Crystal record: Pd3CuAu4 (Cmmm)

Pd3CuAu4 was derived from Pd3Cu5 (Cmmm; itself a constructed crystal) by replacing 80% of the Cu by Au in an ordered pattern.

Method
We optimised the atoms and lattice with plane-wave r2SCAN in VASP, keeping the symmetry. We then ran the hybrid HSE06 (VASP) on the result. For comparison we relaxed it with PBEsol (VASP) and the machine-learned potential PET-OMAD-S.

Computing times, on virtual CPUs of a shared Intel Xeon server
Method | k-points | One run
r2SCAN (VASP) | 7×7×9 | 4.1 min on 4 CPUs
PBEsol (VASP) | 7×7×9 | 3.3 min on 1 CPU
OFR2 (VASP) | 7×7×9 | 1.9 min on 4 CPUs
HSE06 (VASP) | 6×6×8 | 30 min on 16 CPUs
PET-OMAD-S | n/a | under 1 s on 1 CPU
One run is the wall time to compute the 8-atom cell from scratch, at fixed geometry with those k-points, plus any analysis of its bands, orbitals and charges, which differs between methods. HSE06 (VASP) takes its exact exchange from every second k-point along each axis.

HSE06 tends to make a metal's bands too wide and its moments too large, so a GGA is often nearer to measurement. The density of states is a broadened average over interpolated bands, and can be 20% or more from the value at the Fermi level itself.

Structure
The crystal is orthorhombic, Cmmm (No. 65), with a = 7.830 Å, b = 8.067 Å, c = 4.015 Å. Its sites are Cu 2b (0, 1/2, 0); Au 4e (1/4, 1/4, 0), 4h (0.254, 0, 1/2); Pd 2a (0, 0, 0), 4j (0, 0.254, 1/2).

Properties
Property | r2SCAN | HSE06 | PBEsol | PET-OMAD-S
Formation energy (eV/atom) | −0.106 | n/a | −0.091 | −0.089
Volume per atom (Å³) | 15.85 | n/a | 15.37 | 15.34
Bulk modulus (GPa) | n/a | n/a | n/a | 172
Density of states within 0.4 eV of E_F (states/eV per atom) | 0.49 | 0.27 | 0.57 | n/a

It has no band gap in r2SCAN, and the states at the Fermi level are mainly Pd d and Au d. It has none in HSE06 either.

Stability
At 0 K, PET-OMAD-S finds no imaginary vibration in a supercell of 64 atoms. Its r2SCAN energy of mixing from Pd3Cu5 and Pd3Au5 in the Cmmm structure is −8 meV/atom.